Relaxed structures from a DFT study of SiI adsorbed on Si-terminated hexagonal MoSi2(10-11)

They can include metastable forms and reference structures, such as a clean host or a free molecule. Learned potentials proposed many of the starting structures, and made any amorphous part.

A slab (IMo18Si43), relaxed in rev-vdW-DF2 with the first 27 atoms held:
62
Lattice="10.3614 0 0 -1.1248 10.3002 0 0 0 22.5" pbc="T T F"
Si 4.466 0.665 6
Si 9.451 2.389 6.018
Si 7.545 4.098 6
Si 2.169 5.822 6.018
Si 0.262 7.532 6
Si 5.248 9.255 6.018
Si 1.502 1.751 6.596
Si 4.58 5.184 6.596
Si 7.659 8.617 6.596
Si 7.383 1.099 7.139
Mo 5.476 2.832 7.148
Si 0.1 4.532 7.139
Mo 8.555 6.265 7.148
Si 3.179 7.965 7.139
Mo 1.273 9.699 7.148
Mo 9.818 0.487 7.717
Mo 2.536 3.92 7.717
Mo 5.614 7.354 7.717
Si 3.408 1.566 8.296
Mo 8.417 3.292 8.287
Si 6.487 4.999 8.296
Mo 1.134 6.726 8.287
Si -0.796 8.433 8.296
Mo 4.213 10.159 8.287
Si 0.491 2.657 8.839
Si 3.57 6.09 8.839
Si 6.649 9.524 8.839
Si 1.398 0.375 9.356
Si 6.364 2.114 9.428
Si 4.462 3.803 9.388
Si 9.447 5.527 9.432
Si 7.547 7.235 9.377
Si 2.157 8.949 9.414
Si 8.768 1.49 10.071
Si 1.503 4.911 10.091
Si 4.568 8.346 10.103
Mo 2.379 2.546 10.48
Mo 5.416 5.984 10.493
Mo 8.483 9.43 10.49
Si 4.251 0.766 10.552
Si 7.367 4.267 10.599
Si 0.054 7.7 10.573
Mo 6.71 0.217 11.135
Mo 9.831 3.62 11.197
Mo 2.493 7.06 11.167
Mo 8.329 6.483 11.614
Mo 1.028 9.902 11.584
Mo 5.315 3.005 11.659
Si 0.283 1.24 11.803
Si 3.456 4.736 11.871
Si 6.467 8.159 11.883
Si 0.371 5.883 12.231
Si 7.761 2.422 12.258
Si 3.417 9.198 12.318
Si 1.579 3.53 12.827
Si 6.277 5.169 12.849
Si 9.37 8.617 12.83
Si 8.687 0.031 12.873
Si 2.992 1.623 12.851
Si 4.596 6.936 12.878
Si 5.434 0.968 13.261
I 6.153 0.966 15.635

A slab (IMo18Si43), relaxed in rev-vdW-DF2 with the first 27 atoms held:
62
Lattice="10.3614 0 0 -1.1248 10.3002 0 0 0 22.5" pbc="T T F"
Si 4.466 0.665 6
Si 9.451 2.389 6.018
Si 7.545 4.098 6
Si 2.169 5.822 6.018
Si 0.262 7.532 6
Si 5.248 9.255 6.018
Si 1.502 1.751 6.596
Si 4.58 5.184 6.596
Si 7.659 8.617 6.596
Si 7.383 1.099 7.139
Mo 5.476 2.832 7.148
Si 0.1 4.532 7.139
Mo 8.555 6.265 7.148
Si 3.179 7.965 7.139
Mo 1.273 9.699 7.148
Mo 9.818 0.487 7.717
Mo 2.536 3.92 7.717
Mo 5.614 7.354 7.717
Si 3.408 1.566 8.296
Mo 8.417 3.292 8.287
Si 6.487 4.999 8.296
Mo 1.134 6.726 8.287
Si -0.796 8.433 8.296
Mo 4.213 10.159 8.287
Si 0.491 2.657 8.839
Si 3.57 6.09 8.839
Si 6.649 9.524 8.839
Si 1.382 0.373 9.379
Si 4.475 3.794 9.366
Si 9.447 5.558 9.421
Si 7.548 7.234 9.389
Si 2.161 8.961 9.435
Si 6.379 2.081 9.455
Si 1.503 4.926 10.067
Si 4.581 8.321 10.075
Si 8.748 1.5 10.168
Si 4.246 0.836 10.55
Mo 2.343 2.568 10.481
Si 7.34 4.195 10.543
Mo 5.452 5.962 10.487
Mo 8.489 9.418 10.477
Si 0.073 7.709 10.595
Mo 6.668 0.14 11.146
Mo 9.836 3.683 11.118
Mo 2.534 7.048 11.202
Mo 5.265 3.039 11.627
Mo 8.371 6.451 11.625
Mo 1.032 9.926 11.619
Si 3.397 4.684 11.809
Si 0.28 1.31 11.894
Si 6.525 8.153 11.894
Si 0.444 5.876 12.236
Si 3.424 9.301 12.196
Si 3.2 1.757 12.82
Si 1.466 3.455 12.841
Si 7.949 3.524 12.815
Si 4.633 6.978 12.841
Si 9.338 8.598 12.831
Si 8.78 0.083 12.854
Si 6.07 5.112 12.858
Si 6.678 1.535 13.211
I 6.162 1.01 15.581

A slab (IMo18Si43), relaxed in rev-vdW-DF2 with the first 27 atoms held:
62
Lattice="10.3614 0 0 -1.1248 10.3002 0 0 0 22.5" pbc="T T F"
Si 4.466 0.665 6
Si 9.451 2.389 6.018
Si 7.545 4.098 6
Si 2.169 5.822 6.018
Si 0.262 7.532 6
Si 5.248 9.255 6.018
Si 1.502 1.751 6.596
Si 4.58 5.184 6.596
Si 7.659 8.617 6.596
Si 7.383 1.099 7.139
Mo 5.476 2.832 7.148
Si 0.1 4.532 7.139
Mo 8.555 6.265 7.148
Si 3.179 7.965 7.139
Mo 1.273 9.699 7.148
Mo 9.818 0.487 7.717
Mo 2.536 3.92 7.717
Mo 5.614 7.354 7.717
Si 3.408 1.566 8.296
Mo 8.417 3.292 8.287
Si 6.487 4.999 8.296
Mo 1.134 6.726 8.287
Si -0.796 8.433 8.296
Mo 4.213 10.159 8.287
Si 0.491 2.657 8.839
Si 3.57 6.09 8.839
Si 6.649 9.524 8.839
Si 1.411 0.357 9.354
Si 6.347 2.102 9.427
Si 4.467 3.807 9.368
Si 9.432 5.551 9.426
Si 7.547 7.236 9.387
Si 2.169 8.96 9.421
Si 8.738 1.483 10.085
Si 1.471 4.923 10.089
Si 4.569 8.341 10.073
Mo 2.317 2.56 10.512
Mo 5.433 5.987 10.468
Mo 8.506 9.442 10.489
Si 4.283 0.832 10.594
Si 7.348 4.251 10.611
Si 0.085 7.688 10.612
Mo 9.774 3.636 11.113
Mo 6.726 0.161 11.179
Mo 2.522 7.058 11.17
Mo 5.239 3.067 11.61
Mo 8.36 6.486 11.638
Mo 1.091 9.884 11.609
Si 0.372 1.208 11.675
Si 3.411 4.731 11.791
Si 6.461 8.105 11.818
Si 3.492 9.255 12.236
Si 7.536 2.355 12.27
Si 0.412 5.813 12.278
Si 3.24 1.728 12.826
Si 6.293 5.182 12.828
Si 4.548 6.856 12.834
Si 9.406 8.599 12.841
Si 1.426 3.494 12.886
Si 7.618 10.276 12.871
Si 9.569 2.356 13.461
I 9.357 2.8 15.891
